Relaxed structures from a DFT study of these cases:
- tricarbonyl(2,3-dimethylbutadiene)ruthenium adsorbed on a full inhibitor layer of bis(dimethylamino)dimethylsilane (bound by SiMe2(NMe2)2 → SiC6H17N2* + ½ H2; 1.9 per nm²) on bare Ru(0001)
- the reaction Ru(dmbd)(CO)3 → Ru(dmbd)(CO)2* + CO* (Ru(dmbd)(CO)3 = tricarbonyl(2,3-dimethylbutadiene)ruthenium) at a full inhibitor layer of bis(dimethylamino)dimethylsilane (bound by SiMe2(NMe2)2 → SiC6H17N2* + ½ H2; 1.9 per nm²) on bare Ru(0001)
- the reaction Ru(dmbd)(CO)3 → C9H9O3Ru* + H* (by C-H scission; Ru(dmbd)(CO)3 = tricarbonyl(2,3-dimethylbutadiene)ruthenium) at a full inhibitor layer of bis(dimethylamino)dimethylsilane (bound by SiMe2(NMe2)2 → SiC6H17N2* + ½ H2; 1.9 per nm²) on bare Ru(0001)
- the reaction [C6H17N2Si]* + Ru(dmbd)(CO)3 → [C6H17N2Si]Ru(dmbd)(CO)2* + CO (Ru(dmbd)(CO)3 = tricarbonyl(2,3-dimethylbutadiene)ruthenium) at a full inhibitor layer of bis(dimethylamino)dimethylsilane (bound by SiMe2(NMe2)2 → SiC6H17N2* + ½ H2; 1.9 per nm²) on bare Ru(0001)
- tricarbonyl(2,3-dimethylbutadiene)ruthenium adsorbed on a full inhibitor layer of bis(dimethylamino)dimethylsilane (bound by SiMe2(NMe2)2 → SiC6H17N2* + ½ H2; 1.9 per nm²), less one molecule per cell, on bare Ru(0001)
- the reaction Ru(dmbd)(CO)3 → Ru(dmbd)(CO)2* + CO* (Ru(dmbd)(CO)3 = tricarbonyl(2,3-dimethylbutadiene)ruthenium) at a full inhibitor layer of bis(dimethylamino)dimethylsilane (bound by SiMe2(NMe2)2 → SiC6H17N2* + ½ H2; 1.9 per nm²), less one molecule per cell, on bare Ru(0001)

They can include metastable forms and reference structures, such as a clean host or a free molecule. Learned potentials proposed many of the starting structures, and made any amorphous part.

A slab (C21H44N4O3Ru101Si2), relaxed in r2SCAN+rVV10 with the first 50 atoms held:
175
Lattice="13.485 0 0 -6.7425 11.6784 0 0 0 25" pbc="T T F"
Ru 0 1.557 6
Ru 2.697 1.557 6
Ru 5.394 1.557 6
Ru 8.091 1.557 6
Ru 10.788 1.557 6
Ru -1.349 3.893 6
Ru 1.348 3.893 6
Ru 4.045 3.893 6
Ru 6.742 3.893 6
Ru 9.439 3.893 6
Ru -2.697 6.229 6
Ru 0 6.229 6
Ru 2.697 6.229 6
Ru 5.394 6.229 6
Ru 8.091 6.229 6
Ru -4.046 8.564 6
Ru -1.349 8.564 6
Ru 1.348 8.564 6
Ru 4.045 8.564 6
Ru 6.742 8.564 6
Ru -5.394 10.9 6
Ru -2.697 10.9 6
Ru 0 10.9 6
Ru 2.697 10.9 6
Ru 5.394 10.9 6
Ru 1.348 0.779 8.126
Ru 4.045 0.779 8.126
Ru 6.742 0.779 8.126
Ru 9.439 0.779 8.126
Ru 12.136 0.779 8.126
Ru 0 3.114 8.126
Ru 2.697 3.114 8.126
Ru 5.394 3.114 8.126
Ru 8.091 3.114 8.126
Ru 10.788 3.114 8.126
Ru -1.349 5.45 8.126
Ru 1.348 5.45 8.126
Ru 4.045 5.45 8.126
Ru 6.742 5.45 8.126
Ru 9.439 5.45 8.126
Ru -2.697 7.786 8.126
Ru 0 7.786 8.126
Ru 2.697 7.786 8.126
Ru 5.394 7.786 8.126
Ru 8.091 7.786 8.126
Ru -4.046 10.121 8.126
Ru -1.349 10.121 8.126
Ru 1.348 10.121 8.126
Ru 4.045 10.121 8.126
Ru 6.742 10.121 8.126
Ru 2.697 1.559 10.244
Ru 8.09 1.563 10.249
Ru -2.693 6.229 10.23
Ru -0.006 6.212 10.236
Ru 5.399 6.218 10.249
Ru -1.358 8.577 10.213
Ru 1.34 8.558 10.246
Ru 6.756 8.573 10.243
Ru -5.404 10.91 10.24
Ru -2.711 10.916 10.248
Ru -0.005 10.887 10.244
Ru 2.683 10.895 10.239
Ru 5.389 10.899 10.245
Ru -0.009 1.556 10.264
Ru 5.397 1.57 10.268
Ru 10.803 1.56 10.257
Ru -1.347 3.873 10.256
Ru 1.351 3.885 10.251
Ru 4.065 3.894 10.27
Ru 6.734 3.912 10.274
Ru 9.448 3.892 10.261
Ru 2.71 6.228 10.258
Ru 8.1 6.232 10.264
Ru -4.022 8.559 10.253
Ru 4.042 8.564 10.261
Ru 1.382 0.769 12.271
Ru 4.009 0.805 12.284
Ru 6.758 0.781 12.303
Ru 9.435 0.779 12.262
Ru 2.71 3.083 12.274
Ru 8.11 3.138 12.278
Ru 1.356 5.428 12.256
Ru 4.02 5.441 12.346
Ru -1.365 5.451 12.277
Ru 9.453 5.47 12.281
Ru 2.713 7.812 12.329
Ru 5.409 7.825 12.273
Ru 8.116 7.803 12.264
Ru -1.378 10.135 12.347
Ru 4.025 10.104 12.269
Ru 6.733 10.119 12.269
Ru -4.095 10.153 12.336
Ru 12.123 0.724 12.379
Ru 0.03 3.099 12.369
Ru 5.417 3.115 12.39
Ru 10.764 3.125 12.362
Ru 6.77 5.529 12.384
Ru 0.013 7.685 12.372
Ru -2.625 7.768 12.442
Ru 1.37 10.101 12.372
C 0.013 10.66 13.825
C -2.897 9.013 13.97
C 0.864 7.947 14.088
O 6.843 0.125 14.368
H 7.832 3.52 14.356
H 5.202 7.531 14.377
C 10.612 3.195 14.523
C 3.801 5.39 14.49
O -3.902 9.53 14.488
H 9.823 0.618 14.641
N 11.969 0.571 14.648
N 0.053 3.118 14.638
O 1.97 7.84 14.593
H 6.904 8.092 14.604
H 2.134 3.087 14.746
N 5.776 3.201 14.679
H -0.875 5.036 14.68
N 6.679 5.989 14.669
Ru -0.911 8.932 14.661
H 3.804 10.678 14.7
H 3.036 4.678 14.808
H 0.89 5.056 14.769
H 4.93 1.278 14.88
H 1.414 1.506 14.919
H 7.408 1.866 14.9
H 9.691 2.738 14.89
H 10.615 4.233 14.875
H 3.478 6.356 14.877
C 6.156 7.354 14.912
H 6.005 10.316 14.852
H -6.249 11.566 14.907
C 7.183 2.917 15.016
H 8.607 6.776 14.979
C 10.65 0.032 15.062
C -0.006 4.52 15.1
Si 12.04 2.29 15.18
C 1.292 2.552 15.192
Si 5.379 4.864 15.199
H 8.521 5.037 15.201
C 6.225 11.324 15.227
C 4.906 2.239 15.394
H 3.882 2.602 15.404
C 7.986 5.964 15.37
H 7.423 3.217 16.047
H 5.939 7.522 15.978
H -1.587 11.307 16.012
H -1.564 6.503 16.133
H 10.552 0.023 16.157
H -0.05 4.568 16.197
C -1.622 10.247 16.224
H 1.335 2.667 16.284
C -1.604 7.577 16.276
H 6.167 11.31 16.324
H 5.245 2.1 16.429
H 7.852 6.114 16.449
H -2.586 7.956 16.533
H -2.583 9.888 16.573
H 1.723 10.006 16.627
C -0.421 8.217 16.736
C -0.409 9.643 16.675
H 0.717 11.458 16.675
H 0.777 6.437 16.823
H 1.707 7.918 17.012
C 0.81 10.437 17.042
C 12.133 2.238 17.063
C 5.395 4.864 17.084
C 0.756 7.442 17.238
H -0.474 1.723 17.461
H 11.25 1.739 17.469
H -1.356 3.25 17.473
H 4.528 4.311 17.455
H 6.286 4.43 17.542
H 5.297 5.886 17.461
H 0.917 10.47 18.132
H 0.669 7.352 18.327

A slab (C21H44N4O3Ru101Si2), relaxed in r2SCAN+rVV10 with the first 50 atoms held:
175
Lattice="13.485 0 0 -6.7425 11.6784 0 0 0 25" pbc="T T F"
Ru 0 1.557 6
Ru 2.697 1.557 6
Ru 5.394 1.557 6
Ru 8.091 1.557 6
Ru 10.788 1.557 6
Ru -1.349 3.893 6
Ru 1.348 3.893 6
Ru 4.045 3.893 6
Ru 6.742 3.893 6
Ru 9.439 3.893 6
Ru -2.697 6.229 6
Ru 0 6.229 6
Ru 2.697 6.229 6
Ru 5.394 6.229 6
Ru 8.091 6.229 6
Ru -4.046 8.564 6
Ru -1.349 8.564 6
Ru 1.348 8.564 6
Ru 4.045 8.564 6
Ru 6.742 8.564 6
Ru -5.394 10.9 6
Ru -2.697 10.9 6
Ru 0 10.9 6
Ru 2.697 10.9 6
Ru 5.394 10.9 6
Ru 1.348 0.779 8.126
Ru 4.045 0.779 8.126
Ru 6.742 0.779 8.126
Ru 9.439 0.779 8.126
Ru 12.136 0.779 8.126
Ru 0 3.114 8.126
Ru 2.697 3.114 8.126
Ru 5.394 3.114 8.126
Ru 8.091 3.114 8.126
Ru 10.788 3.114 8.126
Ru -1.349 5.45 8.126
Ru 1.348 5.45 8.126
Ru 4.045 5.45 8.126
Ru 6.742 5.45 8.126
Ru 9.439 5.45 8.126
Ru -2.697 7.786 8.126
Ru 0 7.786 8.126
Ru 2.697 7.786 8.126
Ru 5.394 7.786 8.126
Ru 8.091 7.786 8.126
Ru -4.046 10.121 8.126
Ru -1.349 10.121 8.126
Ru 1.348 10.121 8.126
Ru 4.045 10.121 8.126
Ru 6.742 10.121 8.126
Ru 2.692 1.562 10.242
Ru 5.383 1.56 10.232
Ru 8.094 1.558 10.228
Ru 10.805 1.564 10.246
Ru -2.696 6.224 10.236
Ru 5.396 6.216 10.249
Ru -4.044 8.573 10.222
Ru -1.352 8.585 10.237
Ru 6.75 8.57 10.245
Ru -5.395 10.916 10.246
Ru 2.694 10.902 10.238
Ru 5.395 10.897 10.244
Ru -0.011 1.558 10.266
Ru -1.345 3.883 10.265
Ru 1.347 3.891 10.255
Ru 4.064 3.899 10.263
Ru 6.732 3.904 10.267
Ru 9.444 3.895 10.255
Ru -0.007 6.228 10.255
Ru 2.701 6.229 10.257
Ru 8.09 6.233 10.263
Ru 1.338 8.562 10.25
Ru 4.039 8.56 10.262
Ru -2.681 10.899 10.28
Ru -0.021 10.887 10.268
Ru 1.376 0.76 12.273
Ru 4.015 0.799 12.288
Ru 6.748 0.809 12.299
Ru 9.447 0.787 12.255
Ru 2.722 3.086 12.267
Ru 8.101 3.111 12.269
Ru 10.766 3.144 12.347
Ru 1.354 5.439 12.272
Ru 4.019 5.438 12.347
Ru -1.354 5.482 12.297
Ru 9.437 5.46 12.277
Ru 2.707 7.81 12.317
Ru 5.392 7.82 12.278
Ru 8.103 7.805 12.258
Ru 1.421 10.113 12.33
Ru 4.041 10.09 12.263
Ru 6.732 10.124 12.272
Ru -4.078 10.154 12.335
Ru 12.112 0.73 12.377
Ru 0.027 3.1 12.362
Ru 5.424 3.078 12.391
Ru 6.761 5.504 12.378
Ru 0.01 7.731 12.429
Ru -2.683 7.76 12.377
Ru -1.327 10.132 12.491
C 0.068 11.035 13.698
C -3.154 8.775 14.012
C 0.695 7.942 14.266
H 7.845 3.274 14.376
H 5.204 7.436 14.431
H 9.68 0.913 14.452
C 10.692 3.363 14.492
C 3.793 5.268 14.488
O -4.129 9.385 14.466
N 11.8 0.625 14.649
H 1.287 1.204 14.617
N 0.117 2.985 14.611
H 6.909 7.988 14.62
H 2.182 2.707 14.694
N 5.762 3.076 14.686
H 1.115 4.852 14.69
N 6.672 5.883 14.657
Ru -1.342 8.129 14.693
H 3.464 10.898 14.671
H 10.833 4.413 14.774
H 3.072 4.491 14.758
O 1.776 7.91 14.803
O 0.475 11.081 14.843
H 4.966 1.133 14.9
H 7.298 1.635 14.858
H 9.739 3.047 14.924
H 3.408 6.199 14.915
H 8.634 6.594 14.913
C 6.167 7.249 14.94
H 5.601 10.301 14.949
C 10.399 0.255 14.971
C 7.147 2.702 15.011
H -0.607 4.949 15.039
C 1.28 2.208 15.054
H -6.534 11.417 15.099
Si 12.026 2.333 15.164
C 0.284 4.337 15.185
Si 5.381 4.754 15.196
H 8.479 4.863 15.168
C 7.988 5.815 15.331
C 5.897 11.286 15.326
C 4.896 2.106 15.396
H 3.862 2.434 15.372
H -1.507 10.723 15.902
H 10.193 0.34 16.048
H 5.989 7.397 16.016
H 7.398 2.94 16.057
C -1.792 9.71 16.148
H 1.327 2.132 16.151
H -2.561 6.021 16.175
H 0.518 4.263 16.251
C -2.391 7.092 16.26
H 5.211 1.998 16.442
H 7.886 5.991 16.41
H -2.84 9.577 16.387
H 5.743 11.311 16.413
H -3.291 7.653 16.504
C -0.812 8.885 16.746
C -1.126 7.496 16.797
H 1.35 8.883 16.848
H 0.819 6.544 16.934
C 12.095 2.314 17.047
C 5.412 4.754 17.079
H 0.593 10.459 17.096
C 0.49 9.394 17.283
H -1.409 3.339 17.427
C -0.153 6.55 17.433
H -0.514 1.818 17.472
H 11.211 1.817 17.454
H 4.558 4.188 17.46
H 6.315 4.328 17.523
H -0.555 5.541 17.459
H 5.307 5.772 17.462
H 0.512 9.223 18.365
H 0.02 6.861 18.468
